Relaxed surfaces of Ti2PbCu3O7 (P63/mcm)

Miller indices refer to the conventional cell with roughly a = 5.5 Å, c = 11.6 Å. A slab's termination, or an adsorbate's site, needn't be the most stable one. Unless it was free, the lattice is the bulk crystal's, which may come from another functional.

A (11-22) slab (30 Cu, 70 O, 10 Pb and 20 Ti atoms, net moment 10 μB), relaxed in r2SCAN with the first 44 atoms held:
130
Lattice="9.6498 0 0 0 12.9686 0 0 0 27.2775" pbc="T T F"
Cu 3.13 12.443 11.497
Cu 6.52 12.443 11.497
Cu 0 12.378 11.633
O 2.811 7.897 11.706
O 6.838 7.897 11.706
O 4.825 3.678 12.006
O 2.811 1.215 12.122
O 6.838 1.215 12.122
O 0 5.538 12.381
O 4.825 12.022 12.381
O 2.014 3.376 12.64
O 7.636 3.376 12.64
O 0 0.914 12.756
Cu 4.825 5.182 13.129
O 2.014 9.663 13.056
O 7.636 9.663 13.056
Cu 1.695 5.118 13.265
Cu 7.955 5.118 13.265
Ti 1.608 1.697 13.639
Pb 4.825 1.697 13.639
Ti 8.041 1.697 13.639
O 4.825 7.002 13.588
Pb 0 8.182 13.639
Ti 3.217 8.182 13.639
Ti 6.433 8.182 13.639
O 4.825 9.361 13.69
Cu 1.695 11.246 14.013
Cu 7.955 11.246 14.013
Cu 4.825 11.182 14.148
O 2.014 6.701 14.221
O 7.636 6.701 14.221
O 0 2.481 14.522
O 2.014 0.018 14.637
O 7.636 0.018 14.637
O 4.825 4.341 14.896
O 0 10.826 14.896
O 2.811 2.18 15.156
O 6.838 2.18 15.156
O 4.825 12.685 15.271
Cu 0 3.985 15.645
O 2.811 8.466 15.572
O 6.838 8.466 15.572
Cu 3.13 3.921 15.78
Cu 6.52 3.921 15.78
O 0 7.548 6.974
Cu 1.276 6.275 7.192
Cu 8.374 6.275 7.192
O 2.387 4.85 7.439
O 7.263 4.85 7.439
Pb 0 9.583 7.684
O 0 3.096 7.861
O 4.825 9.678 8.047
O 2.274 11.868 7.972
O 7.375 11.868 7.972
Pb 4.825 4.743 8.306
Ti 1.459 3.934 8.651
Ti 8.191 3.934 8.651
Cu 4.825 8.029 8.798
Ti 3.244 10.691 8.782
Ti 6.405 10.691 8.782
Cu 1.773 0.423 8.982
Cu 7.876 0.423 8.982
O 1.89 9.224 9.126
O 7.76 9.224 9.126
O 4.825 11.752 9.267
O 2.117 2.266 9.517
O 7.533 2.266 9.517
Cu 4.825 0.536 9.645
O 0 4.832 9.553
O 4.825 6.461 9.673
O 0 0.332 9.847
O 4.825 2.276 10.108
O 2.792 4.542 10.171
O 6.858 4.542 10.171
Cu 0 6.308 10.66
O 2.778 10.827 10.688
O 6.872 10.827 10.688
Cu 3.072 6.271 10.845
Cu 6.578 6.271 10.845
Pb 0 2.397 10.891
O 0 8.122 11.048
Ti 1.545 9.342 10.989
Ti 8.105 9.342 10.989
Ti 3.231 2.968 11.055
Ti 6.419 2.968 11.055
O 0 10.526 11.168
Pb 4.825 9.718 11.343
Pb 4.825 6.645 15.935
O 0 5.837 16.109
Ti 3.231 0.427 16.222
Ti 6.419 0.427 16.222
O 0 8.241 16.23
Ti 1.545 7.022 16.289
Ti 8.105 7.022 16.289
Pb 0 0.998 16.387
Cu 3.072 10.093 16.432
Cu 6.578 10.093 16.432
O 2.778 5.536 16.589
O 6.872 5.536 16.589
Cu 0 10.056 16.618
O 2.792 11.821 17.106
O 6.858 11.821 17.106
O 4.825 1.119 17.17
O 0 3.063 17.431
Cu 4.825 2.859 17.633
O 4.825 9.902 17.604
O 0 11.531 17.725
O 2.117 1.129 17.76
O 7.533 1.129 17.76
O 4.825 4.611 18.011
O 1.89 7.139 18.151
O 7.76 7.139 18.151
Cu 1.773 2.972 18.296
Cu 7.876 2.972 18.296
Ti 3.244 5.672 18.496
Ti 6.405 5.672 18.496
Cu 4.825 8.335 18.48
Ti 1.459 12.43 18.626
Ti 8.191 12.43 18.626
Pb 4.825 11.621 18.972
O 4.825 6.685 19.23
O 2.274 4.495 19.305
O 7.375 4.495 19.305
O 0 0.299 19.417
Pb 0 6.78 19.593
O 2.387 11.514 19.839
O 7.263 11.514 19.839
Cu 1.276 10.089 20.085
Cu 8.374 10.089 20.085
O 0 8.815 20.304

A (11-22) slab (30 Cu, 70 O, 10 Pb and 20 Ti atoms, net moment 10 μB), relaxed in r2SCAN with the first 44 atoms held:
130
Lattice="9.6498 0 0 0 12.9686 0 0 0 27.0184" pbc="T T F"
Cu 3.13 12.443 11.497
Cu 6.52 12.443 11.497
Cu 0 12.378 11.633
O 2.811 7.897 11.706
O 6.838 7.897 11.706
O 4.825 3.678 12.006
O 2.811 1.215 12.122
O 6.838 1.215 12.122
O 0 5.538 12.381
O 4.825 12.022 12.381
O 2.014 3.376 12.64
O 7.636 3.376 12.64
O 0 0.914 12.756
Cu 4.825 5.182 13.129
O 2.014 9.663 13.056
O 7.636 9.663 13.056
Cu 1.695 5.118 13.265
Cu 7.955 5.118 13.265
Ti 1.608 1.697 13.639
Pb 4.825 1.697 13.639
Ti 8.041 1.697 13.639
O 4.825 7.002 13.588
Pb 0 8.182 13.639
Ti 3.217 8.182 13.639
Ti 6.433 8.182 13.639
O 4.825 9.361 13.69
Cu 1.695 11.246 14.013
Cu 7.955 11.246 14.013
Cu 4.825 11.182 14.148
O 2.014 6.701 14.221
O 7.636 6.701 14.221
O 0 2.481 14.522
O 2.014 0.018 14.637
O 7.636 0.018 14.637
O 4.825 4.341 14.896
O 0 10.826 14.896
O 2.811 2.18 15.156
O 6.838 2.18 15.156
O 4.825 12.685 15.271
Cu 0 3.985 15.645
O 2.811 8.466 15.572
O 6.838 8.466 15.572
Cu 3.13 3.921 15.78
Cu 6.52 3.921 15.78
O 0 7.581 6.979
Cu 1.244 6.268 7.158
Cu 8.406 6.268 7.158
O 2.289 4.796 7.37
O 7.361 4.796 7.37
Pb 4.825 4.701 7.632
Pb 0 9.621 7.668
O 4.825 2.564 7.756
O 0 3.01 7.981
O 2.214 11.929 7.954
O 7.436 11.929 7.954
O 4.825 9.757 8.206
Cu 4.825 1.057 8.707
Ti 1.478 3.917 8.676
Ti 8.172 3.917 8.676
Ti 3.282 10.872 8.807
Ti 6.368 10.872 8.807
Cu 4.825 8.052 8.884
Cu 1.716 0.474 8.951
Cu 7.934 0.474 8.951
O 1.89 9.289 9.13
O 7.759 9.289 9.13
O 4.825 12.095 9.08
O 0 4.868 9.524
O 2.122 2.239 9.567
O 7.527 2.239 9.567
O 4.825 6.463 9.717
O 0 0.356 9.883
O 2.769 4.519 10.172
O 6.881 4.519 10.172
O 4.825 1.988 10.371
Cu 0 6.312 10.658
O 2.845 10.849 10.681
O 6.805 10.849 10.681
Cu 3.164 6.267 10.767
Cu 6.486 6.267 10.767
Pb 0 2.473 10.938
Ti 1.541 9.353 10.949
Ti 8.109 9.353 10.949
Ti 3.259 2.929 11.046
Ti 6.391 2.929 11.046
O 0 8.134 11.045
O 0 10.543 11.129
Pb 4.825 9.623 11.328
Pb 4.825 6.541 15.884
Ti 3.221 0.451 16.191
Ti 6.428 0.451 16.191
O 0 8.198 16.205
O 0 5.822 16.286
Ti 1.589 7.05 16.265
Ti 8.061 7.05 16.265
Cu 3.017 10.105 16.355
Cu 6.632 10.105 16.355
Cu 0 9.994 16.584
Pb 0 1.392 16.732
O 2.719 5.528 16.668
O 6.931 5.528 16.668
O 2.828 11.812 17.027
O 6.821 11.812 17.027
O 4.825 1.175 17.112
O 4.825 9.881 17.523
O 0 11.56 17.516
Cu 4.825 2.903 17.649
O 0 3.366 17.75
O 2.17 1.008 17.903
O 7.48 1.008 17.903
O 4.825 4.688 18.025
O 2.075 7.341 18.151
O 7.575 7.341 18.151
Cu 2.292 2.795 18.511
Cu 7.358 2.795 18.511
Ti 3.297 5.748 18.525
Ti 6.353 5.748 18.525
Cu 4.825 8.38 18.506
Ti 1.452 12.185 18.56
Ti 8.197 12.185 18.56
Cu 2.166 9.125 18.742
Cu 7.484 9.125 18.742
Pb 4.825 11.585 18.822
Pb 0 5.2 18.876
O 2.348 4.509 19.342
O 7.302 4.509 19.342
O 4.825 6.738 19.307
O 2.269 10.853 19.431
O 7.381 10.853 19.431
O 0 12.877 19.514
